Relaxed structures: In2MnTeO8

The amount of Tl in In2MnTeO8 was varied, by putting it in place of one In atom in cells of 48 and 24 atoms. In each cell the atoms and the lattice relaxed.

In2MnTeO8 (Cmmm), spin-polarized, relaxed in HSE06:
{"group": "Cmmm", "cell": {"a": 6.551, "b": 6.924, "c": 6.164}, "sites": [["In", "4l", 0, 0.5, 0.2423], ["Mn", "2a", 0, 0, 0], ["O", "4g", 0.2191, 0.5, 0], ["O", "4h", 0.2105, 0.5, 0.5], ["O", "8n", 0, 0.1759, 0.2543], ["Te", "2d", 0, 0, 0.5]]}

Tl substituting for In in In2MnTeO8 (Cmmm), 12.5% Tl, spin-polarized, relaxed in HSE06:
{"group": "Fmm2", "cell": {"a": 13.141, "b": 13.909, "c": 12.344}, "sites": [["In", "4a", 0, 0, 0.1272], ["In", "4a", 0, 0, 0.6289], ["In", "4a", 0, 0, 0.8708], ["In", "8b", 0.25, 0.25, 0.1292], ["In", "8b", 0.25, 0.25, 0.3716], ["Mn", "8c", 0, 0.2481, 0.751], ["Mn", "8d", 0.2489, 0, 0.7491], ["O", "8c", 0, 0.1601, 0.8778], ["O", "8c", 0, 0.1618, 0.1242], ["O", "8c", 0, 0.1622, 0.6217], ["O", "8c", 0, 0.1666, 0.3768], ["O", "8d", 0.1051, 0, 0.9993], ["O", "8d", 0.1067, 0, 0.5027], ["O", "8d", 0.1092, 0, 0.7498], ["O", "8d", 0.1115, 0, 0.2456], ["O", "16e", 0.1406, 0.2485, 0.7504], ["O", "16e", 0.1447, 0.2482, 0.0005], ["O", "16e", 0.2495, 0.0877, 0.3772], ["O", "16e", 0.25, 0.0878, 0.6227], ["Te", "8c", 0, 0.2482, 0.001], ["Te", "8d", 0.2493, 0, 0.9999], ["Tl", "4a", 0, 0, 0.37]]}

Tl substituting for In in In2MnTeO8 (Cmmm), 12.5% Tl, spin-polarized, relaxed in PBEsol:
{"group": "Fmm2", "cell": {"a": 13.187, "b": 13.867, "c": 12.419}, "sites": [["In", "4a", 0, 0, 0.1276], ["In", "4a", 0, 0, 0.6295], ["In", "4a", 0, 0, 0.8703], ["In", "8b", 0.25, 0.25, 0.1296], ["In", "8b", 0.25, 0.25, 0.3711], ["Mn", "8c", 0, 0.248, 0.751], ["Mn", "8d", 0.2489, 0, 0.7495], ["O", "8c", 0, 0.1595, 0.8762], ["O", "8c", 0, 0.1613, 0.126], ["O", "8c", 0, 0.1617, 0.6233], ["O", "8c", 0, 0.1663, 0.3751], ["O", "8d", 0.104, 0, 0.9993], ["O", "8d", 0.1057, 0, 0.5031], ["O", "8d", 0.1095, 0, 0.7499], ["O", "8d", 0.1121, 0, 0.245], ["O", "16e", 0.1402, 0.2481, 0.7503], ["O", "16e", 0.1459, 0.2481, 0.0004], ["O", "16e", 0.2493, 0.0882, 0.3756], ["O", "16e", 0.2498, 0.0885, 0.6244], ["Te", "8c", 0, 0.248, 0.001], ["Te", "8d", 0.2492, 0, 0.0001], ["Tl", "4a", 0, 0, 0.3695]]}

Tl substituting for In in In2MnTeO8 (Cmmm), 12.5% Tl, spin-polarized, relaxed in r2SCAN:
{"group": "Fmm2", "cell": {"a": 13.178, "b": 13.872, "c": 12.406}, "sites": [["In", "4a", 0, 0, 0.1272], ["In", "4a", 0, 0, 0.629], ["In", "4a", 0, 0, 0.8707], ["In", "8b", 0.25, 0.25, 0.1292], ["In", "8b", 0.25, 0.25, 0.3716], ["Mn", "8c", 0, 0.2481, 0.751], ["Mn", "8d", 0.2489, 0, 0.7493], ["O", "8c", 0, 0.1594, 0.8775], ["O", "8c", 0, 0.1611, 0.1246], ["O", "8c", 0, 0.1615, 0.622], ["O", "8c", 0, 0.1662, 0.3765], ["O", "8d", 0.1049, 0, 0.9993], ["O", "8d", 0.1066, 0, 0.5031], ["O", "8d", 0.1092, 0, 0.7499], ["O", "8d", 0.1118, 0, 0.2451], ["O", "16e", 0.1405, 0.2483, 0.7504], ["O", "16e", 0.145, 0.2482, 0.0005], ["O", "16e", 0.2493, 0.0884, 0.3769], ["O", "16e", 0.2499, 0.0886, 0.623], ["Te", "8c", 0, 0.2481, 0.0011], ["Te", "8d", 0.2493, 0, 0], ["Tl", "4a", 0, 0, 0.3698]]}

Tl substituting for In in In2MnTeO8 (Cmmm), 12.5% Tl, spin-polarized, relaxed in r2SCAN+rVV10:
{"group": "Fmm2", "cell": {"a": 13.149, "b": 13.796, "c": 12.389}, "sites": [["In", "4a", 0, 0, 0.1273], ["In", "4a", 0, 0, 0.6291], ["In", "4a", 0, 0, 0.8706], ["In", "8b", 0.25, 0.25, 0.1293], ["In", "8b", 0.25, 0.25, 0.3715], ["Mn", "8c", 0, 0.2481, 0.751], ["Mn", "8d", 0.2489, 0, 0.7493], ["O", "8c", 0, 0.1591, 0.8774], ["O", "8c", 0, 0.1608, 0.1248], ["O", "8c", 0, 0.1612, 0.6221], ["O", "8c", 0, 0.1658, 0.3764], ["O", "8d", 0.1049, 0, 0.9993], ["O", "8d", 0.1066, 0, 0.5031], ["O", "8d", 0.1094, 0, 0.7499], ["O", "8d", 0.1119, 0, 0.245], ["O", "16e", 0.1404, 0.2483, 0.7504], ["O", "16e", 0.145, 0.2482, 0.0005], ["O", "16e", 0.2493, 0.0887, 0.3767], ["O", "16e", 0.2499, 0.0889, 0.6231], ["Te", "8c", 0, 0.2481, 0.001], ["Te", "8d", 0.2493, 0, 0], ["Tl", "4a", 0, 0, 0.3697]]}

Tl substituting for In in In2MnTeO8 (Cmmm), 25% Tl, spin-polarized, relaxed in HSE06:
24
Lattice="6.5899 0 0 0 -6.985 0 -3.2949 3.4925 -6.1803" pbc="T T T"
O -1.853 0 -6.172
Mn 0 0 -6.17
O 1.853 0 -6.172
Tl 0 -3.493 -4.693
In 3.295 0 -4.681
O 3.295 -2.276 -4.601
O 0 -1.197 -4.612
O 0 1.197 -4.612
O 3.295 2.276 -4.601
Te 3.295 -3.493 -3.073
Te 0 0 -3.084
O 1.905 0 -3.097
O 4.685 0 -3.097
O -1.402 -3.493 -3.045
O 1.402 -3.493 -3.045
O 0 -5.759 -1.58
O 3.295 -4.721 -1.563
O 3.295 -2.264 -1.563
O 0 -1.226 -1.58
In 0 -3.493 -1.482
In 3.295 0 -1.523
O 1.83 0 -0.055
O 4.76 0 -0.055
Mn 0 0 -0.005

Tl substituting for In in In2MnTeO8 (Cmmm), 25% Tl, spin-polarized, relaxed in PBEsol:
24
Lattice="6.6146 0 0 0 -6.9624 0 -3.3073 3.4812 -6.2186" pbc="T T T"
O -1.856 0 -6.21
Mn 0 0 -6.209
O 1.856 0 -6.21
Mn -3.307 3.481 -6.218
Tl 0 -3.481 -4.729
O 3.307 -2.261 -4.651
O 0 -1.198 -4.66
In 3.307 0 -4.716
O 0 1.198 -4.66
O 3.307 2.261 -4.651
O -1.395 -3.481 -3.061
O 1.395 -3.481 -3.061
Te 3.307 -3.481 -3.091
Te 0 0 -3.1
O 1.927 0 -3.118
O 4.688 0 -3.118
O 0 -5.73 -1.57
O 0 -1.232 -1.57
O 3.307 -4.714 -1.55
In 0 -3.481 -1.484
O 3.307 -2.248 -1.55
In 3.307 0 -1.529
O 1.829 0 -0.063
O 4.785 0 -0.063

Tl substituting for In in In2MnTeO8 (Cmmm), 25% Tl, spin-polarized, relaxed in r2SCAN:
24
Lattice="6.6101 0 0 0 -6.9655 0 -3.305 3.4827 -6.2121" pbc="T T T"
O -1.858 0 -6.204
Mn 0 0 -6.202
O 1.858 0 -6.204
Tl 0 -3.483 -4.719
In 3.305 0 -4.706
O 3.305 -2.259 -4.628
O 0 -1.2 -4.639
O 0 1.2 -4.639
O 3.305 2.259 -4.628
O -1.406 -3.483 -3.056
O 1.406 -3.483 -3.056
Te 3.305 -3.483 -3.088
Te 0 0 -3.098
O 1.914 0 -3.114
O 4.696 0 -3.114
O 0 -5.731 -1.586
O 3.305 -4.718 -1.566
O 3.305 -2.247 -1.566
O 0 -1.234 -1.586
In 0 -3.483 -1.488
In 3.305 0 -1.532
O 1.832 0 -0.062
O 4.778 0 -0.062
Mn 0 0 -0.002

Tl substituting for In in In2MnTeO8 (Cmmm), 25% Tl, spin-polarized, relaxed in r2SCAN+rVV10:
24
Lattice="6.595 0 0 0 -6.9259 0 -3.2975 3.463 -6.2042" pbc="T T T"
O -1.852 0 -6.196
Mn 0 0 -6.195
O 1.852 0 -6.196
Tl 0 -3.463 -4.714
In 3.298 0 -4.7
O 3.298 -2.242 -4.625
O 0 -1.197 -4.635
O 0 1.197 -4.635
O 3.298 2.242 -4.625
O -1.402 -3.463 -3.053
O 1.402 -3.463 -3.053
Te 3.298 -3.463 -3.084
Te 0 0 -3.094
O 1.909 0 -3.11
O 4.686 0 -3.11
O 0 -5.694 -1.582
O 3.298 -4.696 -1.562
O 3.298 -2.23 -1.562
O 0 -1.232 -1.582
In 0 -3.463 -1.485
In 3.298 0 -1.529
O 1.826 0 -0.062
O 4.769 0 -0.062
Mn 0 0 -0.002
